Relaxed structures from a DFT study of AlH(CH3)Cl adsorbed on Al-terminated Al3Ta(110)

They can include metastable forms and reference structures, such as a clean host or a free molecule. Learned potentials proposed many of the starting structures, and made any amorphous part.

A slab (Al67CClH4Ta18), relaxed in rev-vdW-DF2 with the first 48 atoms held:
91
Lattice="10.8783 0 0 -2.7196 12.8247 0 0 0 25" pbc="T T F"
Al 1.36 2.138 6
Al 4.079 2.138 6
Al 6.799 2.138 6
Al 9.518 2.138 6
Al -1.36 6.412 6
Al 1.36 6.412 6
Al 4.079 6.412 6
Al 6.799 6.412 6
Al -1.36 10.687 6
Al 1.36 10.687 6
Al 4.079 10.687 6
Al 6.799 10.687 6
Al 0 0 7.36
Ta 2.72 0 7.36
Al 5.439 0 7.36
Ta 8.159 0 7.36
Ta 0 4.275 7.36
Al 2.72 4.275 7.36
Ta 5.439 4.275 7.36
Al 8.159 4.275 7.36
Al 0 8.55 7.36
Ta 2.72 8.55 7.36
Al 5.439 8.55 7.36
Ta 8.159 8.55 7.36
Al 1.36 2.138 8.72
Al 4.079 2.138 8.72
Al 6.799 2.138 8.72
Al 9.518 2.138 8.72
Al -1.36 6.412 8.72
Al 1.36 6.412 8.72
Al 4.079 6.412 8.72
Al 6.799 6.412 8.72
Al -1.36 10.687 8.72
Al 1.36 10.687 8.72
Al 4.079 10.687 8.72
Al 6.799 10.687 8.72
Ta 0 0 10.079
Al 2.72 0 10.079
Ta 5.439 0 10.079
Al 8.159 0 10.079
Al 0 4.275 10.079
Ta 2.72 4.275 10.079
Al 5.439 4.275 10.079
Ta 8.159 4.275 10.079
Ta 0 8.55 10.079
Al 2.72 8.55 10.079
Ta 5.439 8.55 10.079
Al 8.159 8.55 10.079
Al 1.363 2.135 11.397
Al 4.079 2.14 11.43
Al 6.798 2.139 11.391
Al 9.52 2.135 11.413
Al -1.356 6.416 11.408
Al 1.365 6.417 11.405
Al 4.08 6.408 11.444
Al 6.797 6.409 11.384
Al -1.361 10.69 11.412
Al 1.359 10.691 11.418
Al 4.077 10.682 11.419
Al 6.798 10.686 11.412
Ta 2.711 0.017 12.79
Ta 0.008 4.274 12.778
Ta 5.461 4.269 12.802
Ta 2.71 8.541 12.794
Ta 8.159 8.555 12.785
Ta 5.436 12.821 12.791
Al 5.432 0.015 13.037
Al 2.732 4.28 12.984
Al 8.185 4.276 12.967
Al 5.431 8.539 13.041
Al -0.005 8.562 13.005
Al 8.15 12.817 12.995
Al 1.333 2.126 14.015
Al 6.829 2.143 13.998
Al -1.35 6.413 14.046
Al 1.333 6.42 14.031
Al 6.841 6.426 13.978
Al 4.051 2.134 14.149
Al 9.521 2.138 14.053
Al -1.352 10.702 14.051
Al 1.359 10.689 14.057
Al 4.071 10.683 14.059
Al 6.797 10.686 14.051
Al 4.04 6.432 14.19
Al 5.301 4.501 15.577
H 4.162 5.884 15.844
Cl 3.989 2.751 16.465
H 7.515 4.155 16.872
C 6.636 4.808 17.001
H 7 5.849 17.026
H 6.197 4.593 17.988

A slab (Al67CClH4Ta18), relaxed in rev-vdW-DF2 with the first 48 atoms held:
91
Lattice="10.8783 0 0 -2.7196 12.8247 0 0 0 25" pbc="T T F"
Al 1.36 2.138 6
Al 4.079 2.138 6
Al 6.799 2.138 6
Al 9.518 2.138 6
Al -1.36 6.412 6
Al 1.36 6.412 6
Al 4.079 6.412 6
Al 6.799 6.412 6
Al -1.36 10.687 6
Al 1.36 10.687 6
Al 4.079 10.687 6
Al 6.799 10.687 6
Al 0 0 7.36
Ta 2.72 0 7.36
Al 5.439 0 7.36
Ta 8.159 0 7.36
Ta 0 4.275 7.36
Al 2.72 4.275 7.36
Ta 5.439 4.275 7.36
Al 8.159 4.275 7.36
Al 0 8.55 7.36
Ta 2.72 8.55 7.36
Al 5.439 8.55 7.36
Ta 8.159 8.55 7.36
Al 1.36 2.138 8.72
Al 4.079 2.138 8.72
Al 6.799 2.138 8.72
Al 9.518 2.138 8.72
Al -1.36 6.412 8.72
Al 1.36 6.412 8.72
Al 4.079 6.412 8.72
Al 6.799 6.412 8.72
Al -1.36 10.687 8.72
Al 1.36 10.687 8.72
Al 4.079 10.687 8.72
Al 6.799 10.687 8.72
Ta 0 0 10.079
Al 2.72 0 10.079
Ta 5.439 0 10.079
Al 8.159 0 10.079
Al 0 4.275 10.079
Ta 2.72 4.275 10.079
Al 5.439 4.275 10.079
Ta 8.159 4.275 10.079
Ta 0 8.55 10.079
Al 2.72 8.55 10.079
Ta 5.439 8.55 10.079
Al 8.159 8.55 10.079
Al 1.358 2.143 11.42
Al 4.076 2.134 11.393
Al 6.798 2.131 11.397
Al 9.52 2.144 11.426
Al 1.361 6.41 11.405
Al 4.079 6.414 11.416
Al 6.8 6.414 11.416
Al 9.517 6.41 11.395
Al -1.361 10.69 11.417
Al 1.361 10.684 11.413
Al 4.078 10.681 11.411
Al 6.799 10.688 11.413
Ta 2.725 0.014 12.781
Ta 8.146 -0.001 12.778
Ta 0 4.268 12.829
Ta 5.44 4.274 12.779
Ta 2.72 8.55 12.79
Ta 8.158 8.554 12.792
Al 0.004 0.03 13.04
Al 8.151 4.249 12.991
Al 2.729 4.258 12.982
Al 5.438 8.55 13.01
Al 0.002 8.564 13.019
Al 2.717 12.805 12.983
Al 4.109 2.121 14.011
Al 6.764 2.116 14.018
Al 1.378 6.418 14.025
Al 9.503 6.431 14.007
Al 4.081 10.693 14.048
Al 1.421 2.128 14.13
Al 9.443 2.076 14.135
Al 4.083 6.407 14.057
Al 6.793 6.409 14.051
Al -1.357 10.7 14.056
Al 1.354 10.697 14.053
Al 6.799 10.697 14.051
Al -0.29 3.954 15.604
H 9.528 2.51 15.796
Cl 1.463 2.626 16.463
H 9.065 5.564 16.959
C -0.841 5.072 17.13
H -0.099 5.862 17.331
H -0.935 4.458 18.04
